Relaxed point defects in GaIn4Na5Mg10Te20 (P21)

Each is one defect in a periodic cell, named by the atoms that it adds and removes. Nearby atoms may have rearranged, and its site needn't be the most stable one. Unless it was free, the lattice is the bulk crystal's, which may come from another functional.

One Mg vacancy (Ga4In16Mg39Na20Te80, charge -2), loosely relaxed in r2SCAN+rVV10:
159
Lattice="0 15.0461 0 -2.6814 0 18.208 20.5352 0 -0.0066" pbc="T T T"
Na 2.604 3.726 0.164
Te 2.649 6.772 0.238
Na 2.62 11.245 0.167
Te 2.656 14.269 0.24
Te 5.453 2.787 0.617
Te 5.47 10.318 0.622
Mg 5.311 7.524 0.666
Mg 5.295 15.033 0.657
Te 10.863 6.552 1.132
Te 10.873 14.069 1.137
Mg 10.761 3.762 1.214
Te 13.39 10.33 1.232
Mg 10.762 11.285 1.217
Te 13.377 2.806 1.254
In 13.472 0.009 1.442
In 13.461 7.533 1.418
In 18.884 3.743 2.158
In 18.885 11.343 2.174
Te 18.974 14.137 2.291
Te 18.998 6.547 2.394
Mg 1.078 7.532 2.433
Mg 1.092 15.028 2.428
Te 0.952 2.778 2.496
Te 0.936 10.326 2.498
Mg 6.402 3.743 3.054
Te 6.207 6.553 3.14
Mg 6.415 11.275 3.062
Te 6.201 14.079 3.142
Na 9.065 15.028 3.34
Te 9.105 3.027 3.372
Na 9.071 7.504 3.352
Te 9.118 10.544 3.385
Na 14.454 3.721 3.921
Te 14.459 6.775 3.933
Na 14.426 11.255 3.924
Te 14.468 14.3 3.953
Mg 17.167 0.003 4.231
Te 17.299 2.795 4.241
Te 17.277 10.324 4.22
Mg 17.151 7.535 4.252
Te 2.268 6.548 4.778
Te 2.259 14.083 4.81
Te 4.63 2.621 4.915
Mg 2.053 3.74 4.852
Te 4.621 10.149 4.902
Mg 2.044 11.279 4.863
Ga 4.688 7.513 5.051
Ga 4.694 15.029 5.066
In 10.15 3.786 5.873
In 10.164 11.324 5.884
Te 10.201 6.592 5.989
Te 10.215 14.122 5.974
Mg 12.85 0.02 6.134
Mg 12.83 7.548 6.102
Te 12.726 2.817 6.224
Te 12.741 10.337 6.255
Te 18.08 14.045 6.641
Mg 18.196 3.823 6.671
Te 18.057 6.609 6.707
Mg 18.172 11.268 6.689
Te 0.353 3.039 6.968
Na 0.393 7.48 6.959
Te 0.347 10.522 6.964
Na 0.359 15.032 6.982
Te 5.669 6.808 7.407
Te 5.699 14.322 7.416
Na 5.711 3.763 7.505
Na 5.699 11.274 7.501
Mg 8.412 0.017 7.89
Te 8.537 2.813 7.922
Mg 8.367 7.562 7.859
Te 8.546 10.356 7.936
Te 16.397 2.827 8.514
Te 13.871 6.561 8.474
Te 13.938 14.104 8.482
Mg 13.779 3.76 8.65
Te 16.449 10.34 8.693
Mg 13.819 11.331 8.658
In 16.581 0.014 8.781
In 16.465 7.535 8.816
In 1.359 3.794 9.476
In 1.332 11.301 9.471
Mg 4.061 0.006 9.613
Te 1.436 6.59 9.643
Mg 4.056 7.538 9.622
Te 1.447 14.089 9.632
Te 3.955 2.798 9.746
Te 3.935 10.321 9.766
Te 9.318 6.561 10.278
Te 9.481 14.15 10.306
Mg 9.545 3.762 10.356
Mg 9.546 11.35 10.36
Na 12.143 7.559 10.745
Te 12.182 3.001 10.835
Te 12.19 10.582 10.836
Na 12.437 14.98 10.979
Te 17.479 6.564 11.233
Te 17.4 14.561 11.329
Na 17.298 3.378 11.369
Na 17.381 11.571 11.375
Te -0.237 2.781 11.482
Mg -0.43 7.514 11.535
Te -0.331 10.317 11.477
Mg -0.433 15.006 11.526
Te 5.148 6.563 11.999
Te 5.193 14.078 11.972
Mg 5.021 3.77 12.123
Mg 5.023 11.295 12.137
Te 7.636 2.809 12.17
Te 7.653 10.358 12.188
In 7.785 0.012 12.321
In 7.734 7.56 12.335
Ga 13.203 3.732 13.216
Ga 13.151 11.323 13.225
Te 13.203 6.374 13.304
Mg 15.788 7.446 13.321
Te 15.551 10.211 13.39
Te 15.405 2.498 13.518
Te 13.483 13.845 13.541
Mg 0.64 3.75 13.923
Te 0.577 6.55 13.949
Mg 0.668 11.312 13.889
Te 0.671 14.087 13.935
Te 3.362 3.032 14.274
Na 3.418 7.469 14.307
Te 3.368 10.516 14.275
Na 3.483 15.036 14.278
Na 8.724 3.729 14.813
Te 8.74 6.769 14.83
Na 8.806 11.25 14.835
Te 8.779 14.29 14.825
Te 11.54 2.785 15.052
Te 11.625 10.255 15.096
Mg 11.523 15.001 15.085
Mg 11.465 7.475 15.167
Te 16.93 14.102 15.261
Mg 16.718 3.657 15.622
Mg 16.739 11.403 15.639
Te 16.889 6.467 15.683
Te -1.186 10.326 15.742
Te -1.163 2.749 15.773
In -1.098 7.54 15.942
In -1.125 14.962 15.918
In 4.386 3.765 16.775
In 4.388 11.304 16.766
Te 4.469 6.562 16.996
Mg 7.097 7.527 16.974
Te 4.48 14.096 16.989
Mg 7.126 15.031 16.967
Te 6.972 2.776 17.068
Te 6.979 10.315 17.059
Mg 12.511 3.678 17.501
Mg 12.519 11.312 17.513
Te 12.385 6.494 17.609
Te 12.389 14.101 17.604
Na 15.351 14.88 17.662
Te 15.188 2.917 17.906
Na 15.212 7.523 17.946
Te 15.205 10.56 17.886

One Mg vacancy (Ga4In16Mg39Na20Te80, charge -1, atomic moments summing to 0.6 μB), relaxed in r2SCAN+rVV10:
159
Lattice="0 15.0461 0 -2.6814 0 18.208 20.5352 0 -0.0066" pbc="T T T"
Na 2.609 3.732 0.161
Te 2.652 6.777 0.245
Na 2.637 11.24 0.186
Te 2.578 14.276 0.165
Te 5.446 2.78 0.61
Te 5.478 10.319 0.622
Mg 5.255 15.028 0.615
Mg 5.321 7.527 0.668
Te 10.859 6.547 1.129
Te 10.864 14.069 1.145
Mg 10.749 3.758 1.213
Te 13.379 10.321 1.234
Mg 10.753 11.283 1.217
Te 13.374 2.811 1.251
In 13.451 7.525 1.424
In 13.452 0.019 1.454
In 18.892 3.754 2.161
In 18.894 11.345 2.194
Te 18.988 6.556 2.391
Mg 1.074 7.528 2.442
Te 18.975 14.136 2.377
Mg 1.09 15.042 2.419
Te 0.956 2.788 2.491
Te 0.936 10.322 2.498
Mg 6.396 3.737 3.052
Te 6.202 6.546 3.139
Mg 6.414 11.279 3.064
Te 6.173 14.082 3.101
Na 9.062 7.503 3.346
Na 9.04 15.028 3.342
Te 9.099 3.023 3.371
Te 9.113 10.544 3.386
Na 14.45 3.727 3.921
Te 14.461 6.776 3.935
Na 14.412 11.267 3.914
Te 14.467 14.306 3.959
Te 17.298 2.798 4.237
Te 17.265 10.335 4.22
Mg 17.154 0.01 4.305
Mg 17.147 7.54 4.259
Te 2.266 6.553 4.784
Te 2.261 14.083 4.788
Te 4.628 2.622 4.916
Mg 2.057 3.747 4.852
Te 4.619 10.15 4.899
Mg 2.049 11.281 4.862
Ga 4.689 7.514 5.048
Ga 4.695 15.032 5.049
In 10.142 3.791 5.867
In 10.159 11.327 5.88
Te 10.201 6.594 5.982
Te 10.216 14.125 5.97
Mg 12.844 0.031 6.132
Mg 12.826 7.551 6.097
Te 12.723 2.824 6.221
Te 12.74 10.342 6.249
Mg 18.206 3.813 6.667
Te 18.06 6.596 6.706
Mg 18.175 11.285 6.687
Te 18.066 14.072 6.743
Te 0.358 3.035 6.965
Na 0.391 7.491 6.958
Te 0.342 10.532 6.959
Na 0.377 15.034 6.965
Te 5.669 6.809 7.404
Te 5.699 14.312 7.396
Na 5.715 3.765 7.502
Na 5.697 11.264 7.501
Mg 8.405 0.023 7.874
Te 8.542 2.816 7.925
Mg 8.367 7.557 7.855
Te 8.546 10.351 7.932
Te 16.398 2.845 8.545
Te 13.864 6.568 8.479
Te 13.917 14.104 8.501
Mg 13.768 3.772 8.639
Mg 13.82 11.321 8.647
Te 16.444 10.328 8.667
In 16.462 7.523 8.801
In 16.518 0.053 8.852
In 1.385 3.801 9.457
In 1.339 11.299 9.463
Mg 4.078 0.004 9.599
Te 1.442 6.593 9.638
Mg 4.064 7.542 9.619
Te 1.459 14.089 9.616
Te 3.968 2.793 9.75
Te 3.935 10.324 9.764
Te 9.335 6.558 10.272
Te 9.46 14.146 10.299
Mg 9.541 3.761 10.361
Mg 9.521 11.348 10.357
Te 12.194 2.981 10.83
Na 12.152 7.56 10.761
Te 12.183 10.598 10.836
Na 12.389 14.97 10.967
Te 17.487 6.576 11.226
Na 17.392 11.478 11.341
Na 17.344 3.435 11.36
Te 17.47 14.482 11.381
Mg -0.363 0.003 11.513
Te -0.223 2.806 11.474
Mg -0.417 7.511 11.531
Te -0.317 10.312 11.475
Te 5.151 6.564 11.997
Te 5.188 14.079 11.972
Mg 5.032 3.773 12.125
Mg 5.023 11.294 12.134
Te 7.647 2.813 12.189
Te 7.648 10.347 12.189
In 7.777 0.015 12.325
In 7.741 7.549 12.328
Ga 13.217 3.698 13.2
Ga 13.152 11.284 13.221
Te 13.223 6.335 13.309
Mg 15.797 7.414 13.314
Te 15.55 10.181 13.354
Te 15.444 2.452 13.488
Te 13.554 13.82 13.526
Mg 0.678 3.771 13.906
Mg 0.679 11.288 13.888
Te 0.646 14.074 13.928
Te 0.578 6.564 13.954
Te 3.373 3.026 14.275
Na 3.423 7.469 14.305
Te 3.37 10.519 14.275
Na 3.477 15.033 14.278
Na 8.768 3.724 14.828
Te 8.748 6.762 14.827
Na 8.79 11.246 14.83
Te 8.8 14.29 14.822
Te 11.591 2.754 15.06
Te 11.622 10.246 15.089
Mg 11.55 14.976 15.098
Mg 11.467 7.455 15.164
Te 16.822 14.093 15.356
Mg 16.705 3.698 15.61
Mg 16.733 11.314 15.598
Te -1.177 2.799 15.74
Te 16.887 6.492 15.697
Te -1.177 10.335 15.755
In -1.138 15.044 15.831
In -1.088 7.54 15.957
In 4.391 3.764 16.779
In 4.394 11.304 16.766
Te 4.47 6.56 16.994
Mg 7.099 7.521 16.969
Te 4.48 14.094 16.982
Mg 7.131 15.03 16.967
Te 6.977 2.774 17.059
Te 6.979 10.31 17.057
Mg 12.513 3.696 17.515
Mg 12.5 11.293 17.521
Te 12.393 6.505 17.614
Te 12.373 14.079 17.62
Na 15.275 14.923 17.81
Te 15.193 2.939 17.896
Te 15.21 10.609 17.88
Na 15.208 7.562 17.956

One Ga vacancy (Ga3In16Mg40Na20Te80, charge -3), relaxed in r2SCAN+rVV10:
159
Lattice="0 15.0461 0 -2.6814 0 18.208 20.5352 0 -0.0066" pbc="T T T"
Na 2.659 11.234 0.192
Na 2.691 3.772 0.275
Te 2.714 6.797 0.268
Te 2.701 14.269 0.28
Te 5.529 2.789 0.597
Te 5.504 10.32 0.62
Mg 5.351 0 0.689
Mg 5.378 7.52 0.677
Mg 10.799 3.734 1.139
Te 10.856 14.106 1.116
Te 10.816 6.531 1.153
Te 13.357 10.319 1.241
Mg 10.767 11.327 1.214
Te 13.417 2.812 1.324
In 13.419 7.514 1.418
In 13.459 0.023 1.495
In 18.86 3.777 2.108
In 18.9 11.281 2.148
Te 18.971 14.085 2.33
Te 18.991 6.58 2.364
Mg 1.082 7.525 2.43
Mg 1.074 15.034 2.438
Te 0.922 2.778 2.496
Te 0.972 10.322 2.517
Mg 6.406 3.745 3.058
Mg 6.418 11.271 3.072
Te 6.2 6.552 3.176
Te 6.207 14.074 3.176
Na 9.059 0.032 3.322
Te 9.098 3.053 3.294
Na 9.059 7.508 3.367
Te 9.112 10.546 3.368
Na 14.503 3.876 3.914
Na 14.436 11.145 3.926
Te 14.441 6.888 3.966
Te 14.438 14.212 3.993
Te 17.288 2.768 4.192
Te 17.323 10.32 4.232
Mg 17.115 15.022 4.232
Mg 17.159 7.529 4.253
Te 2.24 6.54 4.796
Te 2.254 14.092 4.814
Te 4.601 2.624 4.897
Mg 2.013 3.726 4.863
Te 4.615 10.151 4.91
Mg 2.05 11.292 4.882
Ga 4.661 7.51 5.072
Ga 4.691 15.036 5.089
In 10.137 3.76 5.816
In 10.131 11.342 5.865
Te 10.182 14.135 5.946
Te 10.193 6.572 5.983
Te 12.717 2.773 6.064
Mg 12.795 7.602 6.137
Mg 12.827 15.026 6.175
Te 12.703 10.391 6.276
Mg 18.147 3.72 6.665
Te 18.064 6.518 6.676
Mg 18.178 11.343 6.67
Te 17.991 14.111 6.71
Na 0.342 7.519 6.948
Te 0.327 2.985 6.982
Te 0.34 10.571 6.992
Na 0.327 14.98 6.984
Te 5.663 6.842 7.421
Te 5.679 14.297 7.43
Na 5.631 3.806 7.493
Na 5.71 11.244 7.516
Te 8.427 2.783 7.781
Mg 8.378 7.598 7.847
Te 8.558 10.388 7.946
Mg 8.411 15.037 7.902
Te 13.869 6.575 8.445
Mg 13.614 3.744 8.536
Te 16.34 10.339 8.493
Te 16.321 2.817 8.555
In 16.444 7.537 8.719
Mg 13.701 11.307 8.743
Te 13.754 14.122 8.651
In 16.381 0.034 8.806
In 1.319 3.77 9.492
In 1.38 11.325 9.489
Mg 4.069 0.026 9.616
Te 1.411 6.574 9.602
Mg 4.041 7.516 9.649
Te 1.445 14.119 9.655
Te 3.924 2.808 9.773
Te 3.958 10.312 9.777
Mg 9.55 3.742 10.167
Te 9.281 6.576 10.232
Te 9.517 14.117 10.304
Mg 9.647 11.302 10.383
Te 12.143 3.426 10.754
Te 12.214 10.278 10.899
Na 12.256 0.5 11.047
Na 12.252 6.762 11.054
Te 17.453 6.853 11.23
Na 17.451 11.1 11.177
Te 17.511 14.147 11.189
Na 17.217 3.775 11.331
Mg -0.423 0.033 11.533
Te -0.362 2.832 11.497
Mg -0.386 7.5 11.545
Te -0.199 10.3 11.526
Te 5.134 6.539 12.012
Te 5.22 14.104 11.953
Te 7.695 2.813 12.127
Mg 5.078 3.74 12.144
Te 7.645 10.347 12.114
Mg 5.056 11.335 12.126
In 7.835 0.026 12.328
In 7.734 7.543 12.305
Ga 13.168 11.302 13.167
Mg 15.889 0.013 13.359
Te 15.461 2.637 13.362
Mg 15.641 7.603 13.353
Te 15.619 10.382 13.423
Te 13.263 13.886 13.396
Te 13.413 6.18 13.708
Mg 0.685 3.735 13.925
Te 0.679 6.536 13.931
Mg 0.699 11.337 13.941
Te 0.605 14.121 13.952
Te 3.39 2.976 14.267
Na 3.475 7.554 14.311
Te 3.401 10.594 14.286
Na 3.487 14.974 14.276
Na 9.061 3.78 14.695
Te 8.809 6.852 14.79
Na 8.782 11.088 14.785
Te 8.733 14.137 14.809
Te 11.719 2.628 14.955
Mg 11.604 7.595 15.063
Te 11.665 10.377 15.113
Mg 11.414 0.004 15.26
Mg 16.737 3.654 15.471
Te 17.007 6.488 15.559
Te 16.957 14.018 15.748
Te -1.114 10.296 15.777
Mg 16.778 11.244 15.78
Te -1.1 2.829 15.864
In -1.012 7.489 15.94
In -1.036 0.043 15.999
In 4.471 3.756 16.742
In 4.441 11.33 16.788
Mg 7.168 0.031 16.911
Te 7.089 2.829 16.909
Mg 7.154 7.493 16.948
Te 4.502 6.558 16.976
Te 4.51 14.122 17.007
Te 6.996 10.293 17.083
Mg 12.343 3.638 17.34
Te 12.228 6.482 17.579
Mg 12.548 11.258 17.585
Te 12.393 14.028 17.699
Te 15.149 3.155 17.823
Na 15.135 7.188 17.802
Na 15.17 0.149 17.873
Te 15.196 10.343 17.933

One Ga vacancy (Ga3In16Mg40Na20Te80, charge -2, atomic moments summing to 0.5 μB), relaxed in r2SCAN+rVV10:
159
Lattice="0 15.0461 0 -2.6814 0 18.208 20.5352 0 -0.0066" pbc="T T T"
Na 2.658 3.682 0.177
Na 2.659 11.294 0.199
Te 2.713 6.728 0.274
Te 2.695 14.328 0.271
Te 5.541 2.806 0.562
Te 5.496 10.315 0.595
Mg 5.369 0.02 0.673
Mg 5.371 7.511 0.661
Te 13.387 2.791 1.147
Mg 10.762 3.763 1.103
Te 10.868 14.091 1.1
Te 10.824 6.552 1.151
Te 13.362 10.309 1.239
Mg 10.758 11.3 1.187
In 13.468 0.007 1.439
In 13.433 7.505 1.436
In 18.903 11.267 2.2
In 18.903 3.815 2.258
Te 18.994 6.61 2.396
Mg 1.103 7.518 2.435
Te 19 14.068 2.434
Mg 1.088 0.008 2.461
Te 0.957 2.799 2.514
Te 0.978 10.316 2.513
Mg 6.408 3.754 3.032
Mg 6.413 11.266 3.05
Te 6.198 6.556 3.164
Te 6.197 14.071 3.16
Na 9.053 0.01 3.311
Te 9.1 3.038 3.266
Na 9.056 7.51 3.369
Te 9.111 10.547 3.355
Na 14.453 3.791 3.786
Na 14.433 11.214 3.902
Te 14.452 6.815 3.96
Te 14.458 14.267 3.953
Te 17.265 2.789 4.269
Mg 17.147 7.531 4.29
Te 17.292 10.323 4.266
Mg 17.134 15.041 4.297
Te 2.242 6.546 4.808
Te 2.259 14.099 4.823
Te 4.623 2.625 4.883
Mg 2.042 3.735 4.888
Te 4.619 10.147 4.897
Mg 2.057 11.296 4.877
Ga 4.667 7.509 5.07
Ga 4.695 15.039 5.082
In 10.136 3.752 5.789
In 10.137 11.33 5.854
Te 10.18 14.123 5.938
Te 12.725 2.782 6.039
Te 10.19 6.559 5.977
Mg 12.794 7.578 6.106
Mg 12.817 15.035 6.126
Te 12.713 10.366 6.233
Mg 18.148 3.744 6.734
Te 18.08 6.537 6.71
Mg 18.161 11.344 6.702
Te 17.996 14.122 6.777
Te 0.327 2.987 6.985
Na 0.359 7.563 6.951
Te 0.339 10.609 6.995
Na 0.342 14.977 7.009
Te 5.659 6.822 7.419
Te 5.666 14.301 7.43
Na 5.633 3.781 7.496
Na 5.699 11.248 7.503
Te 8.442 2.776 7.767
Mg 8.366 7.581 7.832
Te 8.548 10.369 7.924
Mg 8.389 15.031 7.875
Te 13.859 6.587 8.436
Mg 13.597 3.765 8.512
Te 16.297 2.848 8.616
Te 16.361 10.331 8.565
Te 13.767 14.067 8.567
In 16.441 7.525 8.748
Mg 13.705 11.248 8.712
In 16.347 0.064 8.821
In 1.31 3.795 9.486
In 1.371 11.326 9.506
Mg 4.073 0.029 9.636
Te 1.413 6.594 9.611
Mg 4.049 7.523 9.648
Te 1.443 14.123 9.693
Te 3.91 2.812 9.783
Te 3.956 10.321 9.78
Mg 9.548 3.756 10.145
Te 9.284 6.582 10.224
Te 9.46 14.064 10.272
Mg 9.623 11.243 10.376
Te 12.141 3.365 10.744
Na 12.161 0.42 10.805
Te 12.202 10.21 10.861
Na 12.241 6.671 11.035
Te 17.442 6.775 11.246
Na 17.454 11.3 11.197
Te 17.454 14.337 11.283
Te -0.416 2.882 11.474
Na 17.031 3.716 11.462
Te -0.253 10.296 11.512
Mg -0.412 0.088 11.552
Mg -0.407 7.491 11.55
Te 5.143 6.549 12.017
Te 5.232 14.112 11.983
Te 7.715 2.841 12.126
Mg 5.079 3.753 12.143
Mg 5.08 11.332 12.12
Te 7.671 10.33 12.178
In 7.841 0.053 12.301
In 7.75 7.522 12.322
Ga 13.149 11.232 13.115
Te 13.185 13.839 13.199
Mg 15.661 7.622 13.323
Te 15.622 10.397 13.403
Mg 15.749 14.962 13.471
Te 15.18 2.59 13.637
Te 13.414 6.229 13.702
Mg 0.683 3.758 13.885
Te 0.675 6.551 13.942
Mg 0.674 11.313 13.924
Te 0.575 14.107 13.953
Te 3.375 2.964 14.245
Na 3.476 7.583 14.3
Te 3.39 10.622 14.266
Na 3.463 14.953 14.292
Na 9.27 3.7 14.631
Te 8.829 6.762 14.789
Na 8.787 11.294 14.802
Te 8.824 14.329 14.821
Te 12.109 2.588 14.924
Mg 11.565 7.612 15.047
Te 11.636 10.391 15.087
Mg 11.578 14.961 15.211
Te 16.991 6.514 15.564
Te -1.191 2.812 15.747
Mg 16.666 3.719 15.653
Te -1.114 10.285 15.796
Mg 16.775 11.197 15.796
Te 16.923 13.978 15.806
In -1.066 0.031 15.983
In -1.004 7.477 15.969
In 4.471 3.781 16.699
In 4.447 11.319 16.773
Mg 7.166 0.08 16.93
Te 7.105 2.874 16.85
Mg 7.172 7.483 16.928
Te 4.51 6.575 16.955
Te 7.014 10.286 17.03
Te 4.534 14.116 17.003
Mg 12.514 3.714 17.395
Te 12.251 6.518 17.564
Mg 12.552 11.213 17.575
Te 12.45 13.992 17.683
Na 15.161 7.23 17.837
Na 15.224 0.086 18.003
Te 15.203 3.095 17.984
Te 15.2 10.349 17.967

One In vacancy (Ga4In15Mg40Na20Te80, charge -3), relaxed in r2SCAN+rVV10:
159
Lattice="0 15.0461 0 -2.6814 0 18.208 20.5352 0 -0.0066" pbc="T T T"
Na 18.018 0.471 0.091
Na 2.61 11.146 0.137
Na 18.056 6.652 0.208
Te 2.68 14.181 0.235
Na 2.362 3.722 0.335
Te 2.632 6.799 0.261
Te 5.336 2.834 0.613
Te 5.473 10.3 0.639
Mg 5.284 0.031 0.676
Mg 5.299 7.491 0.691
Te 13.424 2.801 1.131
Te 10.883 6.525 1.133
Te 13.376 10.332 1.14
Te 10.96 14.087 1.088
Mg 10.802 3.729 1.225
Mg 10.777 11.314 1.206
In 13.575 0.021 1.406
In 13.485 7.531 1.397
In 18.895 11.303 2.221
Mg 1.161 0.072 2.462
Te 0.689 2.686 2.487
Mg 0.956 7.577 2.472
Te 0.976 10.35 2.5
Te 19.048 14.037 2.527
Te 19.225 6.237 2.905
Mg 6.377 3.723 3.053
Te 6.302 6.543 3.129
Mg 6.395 11.305 3.068
Te 6.243 14.107 3.135
Na 9.127 7.549 3.348
Na 9.137 14.985 3.316
Te 9.103 2.99 3.351
Te 9.116 10.589 3.368
Na 14.687 3.713 3.796
Te 14.527 6.806 3.884
Na 14.418 11.156 3.851
Te 14.473 14.194 3.908
Te 17.413 2.711 4.016
Mg 17.301 7.568 4.203
Te 17.262 10.342 4.275
Mg 17.137 0.092 4.354
Mg 2.021 3.648 4.58
Te 2.38 6.491 4.673
Te 2.321 14.029 4.808
Te 4.659 10.122 4.904
Mg 2.075 11.239 4.864
Te 4.655 2.628 4.962
Ga 4.73 7.471 5.023
Ga 4.707 0 5.058
In 10.177 3.776 5.829
In 10.169 11.334 5.866
Mg 12.868 0.044 6.009
Te 10.222 6.579 5.983
Mg 12.873 7.505 6.029
Te 10.223 14.131 6.006
Te 12.784 2.841 6.085
Te 12.728 10.309 6.212
Mg 18.052 3.669 6.416
Te 17.911 6.491 6.727
Na 0.276 7.236 6.693
Mg 18.216 11.271 6.69
Na 0.343 0.141 6.791
Te 18.076 14.048 6.777
Te 0.329 3.152 6.853
Te 0.362 10.392 6.943
Te 5.702 6.816 7.417
Te 5.685 14.296 7.418
Na 5.727 3.781 7.526
Na 5.727 11.25 7.478
Mg 8.379 7.544 7.845
Mg 8.351 0.024 7.853
Te 8.569 2.811 7.904
Te 8.568 10.338 7.924
Te 13.866 14.111 8.425
Mg 13.814 3.76 8.527
Te 13.807 6.556 8.47
Te 16.436 2.833 8.604
Te 16.398 10.33 8.612
Mg 13.803 11.328 8.582
In 16.465 0.047 8.782
In 16.416 7.52 8.766
In 1.345 3.802 9.339
In 1.374 11.3 9.381
Te 1.406 6.615 9.518
Te 1.399 14.108 9.509
Mg 4.034 0.01 9.591
Mg 4.033 7.547 9.581
Te 3.942 2.799 9.745
Te 3.978 10.342 9.759
Te 9.291 6.568 10.297
Te 9.299 14.097 10.297
Mg 9.491 3.776 10.353
Mg 9.503 11.308 10.368
Na 12.139 0.023 10.688
Te 12.174 3.049 10.74
Na 12.116 7.528 10.731
Te 12.189 10.57 10.8
Na 17.507 3.799 11.243
Te 17.463 6.839 11.281
Na 17.479 11.235 11.269
Te 17.468 14.285 11.287
Te -0.199 2.787 11.446
Mg -0.371 0.002 11.483
Mg -0.352 7.524 11.495
Te -0.19 10.32 11.471
Te 5.093 6.565 11.99
Te 5.116 14.115 12.012
Mg 4.985 3.766 12.13
Mg 5.014 11.325 12.142
Te 7.632 2.84 12.231
Te 7.637 10.352 12.224
In 7.678 7.546 12.349
In 7.716 0.039 12.37
Ga 13.159 3.725 13.111
Ga 13.161 11.303 13.158
Te 15.579 2.77 13.327
Te 13.219 6.375 13.284
Te 13.215 13.936 13.266
Mg 15.771 7.555 13.403
Mg 15.804 15.012 13.449
Te 15.578 10.363 13.456
Mg 0.651 3.729 13.924
Te 0.57 6.528 13.928
Mg 0.677 11.326 13.91
Te 0.506 14.101 13.953
Te 3.357 2.997 14.294
Na 3.383 7.507 14.306
Te 3.367 10.562 14.298
Na 3.362 14.99 14.33
Te 8.75 6.822 14.837
Te 8.784 14.295 14.847
Na 8.764 3.779 14.887
Na 8.789 11.241 14.872
Te 11.601 2.777 14.987
Mg 11.479 7.547 15.144
Te 11.662 10.356 15.081
Mg 11.521 15.019 15.21
Te 16.877 6.573 15.718
Te -1.212 10.324 15.691
Te -1.235 2.805 15.751
Mg 16.594 3.743 15.768
Mg 16.672 11.266 15.897
Te 16.791 14.084 15.894
In -1.123 0.024 16.031
In -1.073 7.524 15.965
In 4.337 3.77 16.814
In 4.382 11.316 16.809
Mg 7.11 0.007 16.979
Te 4.45 6.571 16.975
Mg 7.084 7.51 17.005
Te 4.476 14.111 17.007
Te 6.939 2.79 17.081
Te 6.965 10.306 17.077
Mg 12.651 3.749 17.424
Te 12.39 6.584 17.549
Mg 12.675 11.259 17.565
Te 12.595 14.086 17.616
Te 15.218 10.187 18.035
Te 15.235 3.403 18.056
